Relaxed structures from a DFT study of an O vacancy near the interface of Al2O3 on cation-terminated In0.5Ga0.5As(001)

They can include metastable forms and reference structures, such as a clean host or a free molecule. Learned potentials proposed many of the starting structures, and made any amorphous part.

A reaction's end (Al58As48Ga28H4In28O97), relaxed in HSE06:
263
Lattice="11.849 0 0 0 11.7451 0 0.4268 0.5867 31.418" pbc="T T T"
In 6.51 5.605 0.046
In 0.488 0.072 0.11
Ga 9.065 3.094 0.076
O 7.875 10.582 0.125
Ga 2.664 3.271 0.236
In 11.422 6.583 0.307
In 6.139 0.036 0.456
Ga 8.962 9.251 0.842
Ga 2.922 9.15 0.873
As 4.395 4.693 1.526
As 7.65 1.779 1.668
As 10.259 4.663 1.652
As 1.698 1.647 1.842
As 1.554 7.447 1.842
As 7.538 7.437 1.76
As 10.554 10.737 1.894
As 4.452 10.599 2.022
In 0.059 3.195 3.133
In 5.943 3.238 3.098
Ga 9.038 0.339 3.238
Ga 8.905 6.041 3.249
Ga 3.12 6.052 3.197
In 6.023 8.935 3.309
In 0.095 9.087 3.339
Ga 3.034 0.319 3.408
As 1.708 4.603 4.642
As 7.662 10.508 4.643
As 4.492 1.767 4.733
As 10.341 1.805 4.724
As 7.544 4.6 4.701
As 10.325 7.531 4.686
As 4.363 7.554 4.74
As 1.707 10.519 4.801
In 0.126 6.094 6.135
In 6.067 0.216 6.152
In 11.921 0.282 6.181
Ga 3.066 3.187 6.174
Ga 8.955 3.2 6.194
In 6.008 6.107 6.186
Ga 3.055 9.048 6.238
Ga 8.992 9.035 6.152
As 1.701 1.722 7.645
As 7.629 1.699 7.649
As 10.363 4.651 7.631
As 7.614 7.588 7.635
As 4.456 10.521 7.645
As 10.352 10.506 7.623
As 4.425 4.638 7.652
As 1.681 7.565 7.654
Ga 3.074 0.243 9.104
Ga 8.998 0.221 9.104
In 6.04 3.18 9.116
In 11.942 3.175 9.123
Ga 3.068 6.106 9.105
Ga 9.005 6.122 9.097
In 6.027 9.048 9.129
In 11.938 9.047 9.116
As 4.457 1.702 10.568
As 10.377 1.662 10.581
As 1.687 4.672 10.566
As 7.65 4.651 10.577
As 4.452 7.539 10.578
As 10.351 7.577 10.59
As 1.699 10.513 10.567
As 7.622 10.524 10.577
Ga 9.012 3.147 12.029
Ga 3.081 3.198 11.979
Ga 3.063 9.012 12.001
Ga 8.962 9.04 12.043
In 6.07 0.271 12.068
In 6.092 6.132 12.085
In 11.967 6.132 12.074
In 11.958 11.944 12.093
As 1.75 1.735 13.444
As 4.467 10.456 13.426
As 4.465 4.625 13.47
As 10.399 4.592 13.488
As 1.684 7.636 13.547
As 10.312 10.469 13.528
As 7.663 1.731 13.56
As 7.643 7.62 13.592
Ga 3.113 11.945 14.811
Ga 3.118 6.128 14.89
In 5.971 3.134 15.013
In 12.027 3.163 14.973
Ga 9.068 6.071 14.954
Ga 9.006 11.956 15.037
In 11.797 8.961 15.067
In 6.067 9.185 15.06
As 1.55 10.705 16.257
As 4.577 1.394 16.391
As 10.484 1.636 16.427
As 1.887 4.599 16.365
As 7.625 4.64 16.397
As 4.42 7.613 16.418
As 10.33 7.403 16.594
As 7.588 10.671 16.625
Ga 2.739 9.029 17.522
Ga 3.128 2.85 17.634
In 6.425 6.531 17.704
Ga 9.088 3.136 17.753
In 0.42 6.054 17.928
H 7.164 8.147 17.993
In 0.428 0.551 18.084
Ga 8.709 8.938 18.089
O 1.434 7.866 18.23
In 6.144 0.482 18.505
O 1.618 2.23 18.63
O 8.099 1.88 18.704
H 9.95 4.067 18.681
O 4.398 3.33 18.907
O 2.605 9.978 19.154
H 9.195 8.051 19.296
O 8.427 10.514 19.469
O 4.07 0.763 19.56
O 3.505 5.905 19.608
O 0.712 4.822 19.724
Al 4.816 4.817 19.746
O 6.176 6.014 19.749
Al 1.113 8.715 19.73
O 11.355 9.494 19.902
O 5.553 10.377 19.862
O 11.486 11.945 19.979
Al 1.211 3.156 20.062
Al 3.825 10.847 20.121
Al 10.078 10.804 20.201
Al 8.258 1.748 20.433
Al 4.423 2.242 20.532
O 6.511 1.427 20.633
O 11.883 7.262 20.574
Al 7.103 10.098 20.654
O 11.535 2.664 20.834
Al 3.163 6.814 20.986
O 2.337 8.324 21
O 2.724 3.147 21.106
O 5.38 3.783 21.081
O 9.453 0.658 21.221
Al 0.44 5.726 21.195
O 8.627 3.316 21.324
Al 6.256 6.856 21.334
O 7.168 8.405 21.352
Al 10.925 8.521 21.427
O 9.547 9.77 21.615
Al 11.415 0.985 21.671
O 3.108 10.707 21.829
Al 10.359 3.434 21.922
Al 6.934 3.835 21.926
O 2.082 5.749 22.02
O 4.602 6.951 21.996
O 4.414 1.231 22.121
O 7.247 11.179 22.069
O 10.969 5.068 22.208
O 1.28 1.071 22.344
Al 6.128 0.838 22.395
O 7 5.572 22.354
O 9.859 7.488 22.5
Al 2.164 9.289 22.496
Al 2.826 4.167 22.553
O 0.344 9.128 22.557
Al 2.922 0.504 22.745
Al 8.465 8.608 22.659
Al 9.05 11.338 22.829
O 6.736 2.513 23.05
O 10.938 11.504 23.035
O 10.96 2.369 23.22
O 4.167 4.748 23.536
Al 10.266 6.125 23.523
O 1.475 3.795 23.662
Al 3.826 6.59 23.728
O 2.91 8.127 23.658
Al 1.024 2.073 23.815
O 8.844 1.044 23.91
O 8.702 9.915 23.889
Al 11.84 10.272 23.878
O 7.587 7.706 23.961
Al 7.261 6.013 24.074
O 1.794 10.33 24.149
O 8.953 5.199 24.24
O 2.789 1.375 24.311
O 6.162 12.188 24.304
Al 7.345 1.722 24.476
O 11.739 6.419 24.48
O 5.264 6.751 24.744
Al 1.127 5.162 24.792
Al 10.269 1.645 24.886
O 6.755 4.711 25.146
Al 2.416 8.978 25.13
O 12.057 1.426 25.215
Al 4.971 4.724 25.199
O 2.673 5.861 25.214
Al 8.188 8.916 25.234
O 11.064 9.57 25.295
O 6.356 9.544 25.441
O 9.498 7.561 25.611
Al 8.521 4.115 25.692
Al 3.688 1.495 25.85
O 10.23 3.344 25.786
Al 11.41 7.799 25.776
Al 6.068 11.245 25.806
O 7.841 2.475 25.934
O 4.569 3.085 25.915
Al 5.41 8.138 25.905
O 3.746 8.718 26.24
O 1.007 4.322 26.341
O 1.274 8.284 26.251
O 9.744 12.228 26.278
O 4.569 11.836 26.482
Al 10.289 10.503 26.738
Al 0.729 1.042 26.826
O 8.608 9.681 26.795
O 4.519 5.378 26.908
Al 2.622 5.085 27.027
O 2.383 1.491 27.086
Al 11.394 3.649 27.112
O 11.149 6.547 27.091
Al 9.386 6.627 27.096
O 6.578 7.447 27.09
O 12.093 11.179 27.1
O 8.668 5.042 27.226
O 6.937 12.041 27.182
Al 8.443 1.278 27.343
Al 2.622 8.073 27.625
Al 4.843 3.675 27.701
O 11.54 2.044 27.87
O 1.933 6.428 27.993
Al 5.586 6.331 28.149
Al 7.646 8.805 28.107
O 3.098 3.794 28.196
O 10.859 9.413 28.224
Al 5.435 12.128 28.337
O 4.907 2.095 28.411
O 4.173 7.547 28.448
O 8.638 2.671 28.457
O 6.222 4.622 28.477
Al 12.127 6.173 28.479
O 8.875 7.43 28.516
O 6.096 9.671 28.503
Al 0.399 10.374 28.627
Al 3.079 1.941 28.73
Al 7.952 4.223 28.714
O 11.734 4.467 28.707
O 1.996 9.514 28.698
O 9.252 12.067 28.826
O 3.735 11.892 29.111
Al 10.652 1.3 29.252
Al 10.023 8.449 29.484
Al 5.207 8.541 29.469
O 8.487 9.497 29.551
O 11.472 7.165 29.708
O 6.196 7.092 29.768
Al 3.061 10.473 29.768
Al 8.082 11.155 29.782
O 11.791 11.703 29.754
O 6.53 12.036 29.821
O 1.709 2.086 29.889
Al 0.628 3.488 30.025
O 8.294 4.721 30.432
O 10.871 2.624 30.542
O 4.193 9.372 30.602
H 4.122 3.205 30.669
O 1.49 4.594 31.063
O 10.466 8.773 31.205
O 2.18 10.78 31.252

A reaction's end (Al58As48Ga28H2In28O97), relaxed in HSE06:
261
Lattice="11.849 0 0 0 11.7451 0 0.4268 0.5867 31.418" pbc="T T T"
In 6.52 5.603 0.042
In 0.5 0.067 0.105
Ga 9.076 3.089 0.064
O 7.892 10.587 0.105
Ga 2.673 3.275 0.232
In 11.427 6.59 0.3
In 6.153 0.04 0.434
Ga 8.975 9.257 0.832
Ga 2.938 9.158 0.869
As 4.396 4.71 1.523
As 10.259 4.674 1.644
As 7.65 1.791 1.658
As 1.696 1.661 1.837
As 1.555 7.467 1.84
As 7.541 7.453 1.752
As 10.557 10.752 1.889
As 4.459 10.622 2.011
In 0.063 3.216 3.131
In 5.947 3.259 3.096
Ga 9.041 0.361 3.234
Ga 3.122 6.077 3.197
Ga 8.908 6.064 3.246
In 6.028 8.961 3.304
In 0.1 9.11 3.342
Ga 3.038 0.344 3.404
As 1.702 4.636 4.641
As 7.656 10.544 4.641
As 4.487 1.8 4.734
As 10.336 1.838 4.721
As 7.539 4.634 4.701
As 4.36 7.59 4.738
As 10.318 7.566 4.688
As 1.704 10.554 4.801
In 0.122 6.131 6.138
In 6.065 0.257 6.158
In 11.919 0.323 6.184
Ga 3.062 3.228 6.177
Ga 8.953 3.24 6.197
In 6.006 6.149 6.189
Ga 3.053 9.089 6.242
Ga 8.984 9.081 6.154
As 1.689 1.774 7.649
As 10.352 4.7 7.637
As 7.602 7.644 7.641
As 10.335 10.563 7.627
As 7.618 1.751 7.655
As 4.413 4.69 7.655
As 1.67 7.613 7.656
As 4.446 10.57 7.652
Ga 3.063 0.3 9.111
Ga 8.988 0.287 9.119
In 6.032 3.241 9.123
In 11.935 3.232 9.135
Ga 3.058 6.162 9.114
Ga 8.997 6.183 9.103
In 6.016 9.106 9.144
In 11.917 9.099 9.112
As 10.354 1.747 10.603
As 4.443 1.769 10.572
As 1.67 4.739 10.581
As 7.628 4.734 10.582
As 4.431 7.602 10.592
As 10.342 7.636 10.604
As 1.666 10.576 10.56
As 7.614 10.587 10.591
Ga 3.075 3.273 11.991
Ga 8.999 3.264 12.05
Ga 3.017 9.076 11.997
In 11.933 0.263 12.096
In 6.068 0.353 12.073
In 6.077 6.209 12.112
In 11.962 6.204 12.106
Ga 8.948 9.097 12.06
As 1.721 1.812 13.435
As 4.422 10.539 13.382
As 4.446 4.706 13.494
As 10.361 4.723 13.548
As 10.295 10.532 13.544
As 7.642 1.847 13.554
As 1.674 7.705 13.592
As 7.625 7.702 13.629
Ga 3.094 0.279 14.786
Ga 8.986 0.322 14.999
In 11.997 3.237 14.96
In 5.992 3.269 15.049
Ga 3.142 6.221 14.954
In 5.947 9.229 15.027
Ga 9.006 6.165 15.072
In 11.785 9.046 15.109
As 4.552 1.495 16.345
As 1.589 10.746 16.258
As 10.472 1.701 16.415
As 1.839 4.675 16.368
As 7.563 4.773 16.519
As 4.504 7.621 16.525
As 7.438 10.835 16.5
As 10.315 7.552 16.731
Ga 2.781 9.043 17.502
Ga 3.092 2.917 17.596
Ga 9.075 3.219 17.73
Ga 8.405 9.008 17.796
In 6.749 6.932 17.901
In 0.421 0.574 18.032
In 0.407 6.086 18.003
O 1.475 7.871 18.214
In 6.081 0.576 18.456
O 1.627 2.224 18.612
O 8.123 1.906 18.657
H 9.977 4.107 18.675
O 4.379 3.325 18.883
O 2.61 9.974 19.156
O 8.515 10.181 19.367
O 4.094 0.744 19.547
O 3.537 5.884 19.601
O 0.737 4.781 19.746
Al 4.877 4.823 19.67
Al 1.179 8.723 19.711
O 6.215 6.028 19.763
O 5.565 10.319 19.827
O 11.376 9.399 19.879
O 11.521 11.858 19.925
Al 1.224 3.118 20.057
Al 10.12 10.691 20.135
Al 3.856 10.819 20.109
Al 8.294 1.724 20.376
Al 4.395 2.253 20.508
O 6.557 1.379 20.58
O 11.918 7.201 20.569
Al 7.115 9.998 20.585
O 11.542 2.596 20.803
O 5.419 3.761 21.017
Al 3.195 6.783 20.981
O 2.371 8.297 20.997
O 9.455 0.563 21.115
O 2.737 3.111 21.107
Al 0.477 5.68 21.216
O 8.661 3.27 21.3
O 7.209 8.335 21.328
Al 6.269 6.807 21.362
Al 10.981 8.465 21.433
Al 11.448 0.908 21.603
O 9.585 9.708 21.586
O 3.145 10.681 21.822
Al 10.385 3.384 21.904
Al 6.957 3.791 21.89
O 2.119 5.722 22.029
O 4.619 6.926 22.01
O 7.277 11.107 21.983
O 4.443 1.212 22.083
O 10.995 5.015 22.207
Al 6.16 0.783 22.326
O 1.3 1.031 22.308
O 7.02 5.516 22.36
O 9.89 7.437 22.485
Al 2.203 9.264 22.493
Al 2.85 4.133 22.556
Al 8.494 8.559 22.637
O 0.383 9.09 22.551
Al 2.951 0.488 22.719
Al 9.074 11.279 22.764
O 6.759 2.459 22.998
O 10.964 11.454 22.965
O 10.979 2.334 23.206
O 4.192 4.712 23.53
Al 10.286 6.076 23.516
O 1.484 3.761 23.646
Al 3.833 6.557 23.727
O 2.933 8.105 23.661
O 8.879 0.988 23.848
Al 1.021 2.036 23.78
O 7.603 7.664 23.938
O 8.717 9.876 23.852
Al 11.864 10.25 23.857
Al 7.288 5.968 24.072
O 1.815 10.31 24.14
O 8.972 5.16 24.235
O 6.201 12.126 24.246
O 2.804 1.362 24.279
Al 7.379 1.664 24.415
O 11.756 6.386 24.469
O 5.272 6.717 24.744
Al 1.141 5.126 24.78
Al 10.277 1.613 24.864
Al 2.43 8.959 25.128
O 12.066 1.371 25.183
Al 4.988 4.706 25.198
O 6.772 4.683 25.155
O 2.684 5.83 25.198
Al 8.198 8.889 25.207
O 11.078 9.548 25.27
O 6.366 9.51 25.417
O 9.511 7.537 25.593
Al 8.537 4.076 25.685
Al 3.695 1.481 25.825
O 10.25 3.312 25.775
Al 11.423 7.775 25.761
Al 6.08 11.217 25.77
O 7.873 2.424 25.87
O 4.576 3.068 25.907
Al 5.417 8.111 25.895
O 1.284 8.262 26.242
O 3.757 8.693 26.24
O 1.021 4.292 26.33
O 9.751 12.198 26.25
O 4.581 11.819 26.436
Al 10.299 10.477 26.715
Al 0.738 1.014 26.801
O 8.617 9.657 26.768
O 4.523 5.359 26.906
Al 2.63 5.06 27.02
O 2.39 1.468 27.061
Al 11.408 3.625 27.102
O 11.158 6.527 27.08
Al 9.395 6.606 27.083
O 6.581 7.427 27.084
O 12.102 11.154 27.088
O 8.681 5.019 27.214
O 6.944 12.012 27.153
Al 8.449 1.251 27.314
Al 2.63 8.049 27.622
Al 4.848 3.654 27.696
O 11.552 2.017 27.851
O 1.939 6.404 27.982
Al 5.588 6.316 28.148
Al 7.648 8.791 28.086
O 3.103 3.767 28.187
O 10.863 9.393 28.206
Al 5.447 12.1 28.313
O 4.914 2.069 28.394
O 8.602 2.652 28.416
O 6.222 4.609 28.475
Al 12.132 6.155 28.473
O 8.881 7.416 28.498
O 4.176 7.527 28.454
O 6.094 9.657 28.48
Al 0.405 10.349 28.616
Al 3.085 1.913 28.708
Al 7.951 4.209 28.701
O 11.743 4.446 28.693
O 2.001 9.489 28.695
O 9.267 12.058 28.805
O 3.742 11.864 29.077
Al 10.678 1.27 29.241
Al 10.024 8.437 29.47
Al 5.215 8.531 29.461
O 8.489 9.488 29.528
O 11.474 7.15 29.699
O 11.805 11.677 29.747
O 6.209 7.085 29.76
Al 3.067 10.455 29.756
Al 8.097 11.148 29.764
O 6.54 12.019 29.8
O 1.719 2.065 29.875
Al 0.642 3.472 30.013
O 8.305 4.71 30.417
O 10.879 2.608 30.523
O 4.205 9.364 30.597
H 4.136 3.208 30.67
O 1.498 4.584 31.045
O 10.47 8.775 31.188
O 2.196 10.781 31.241
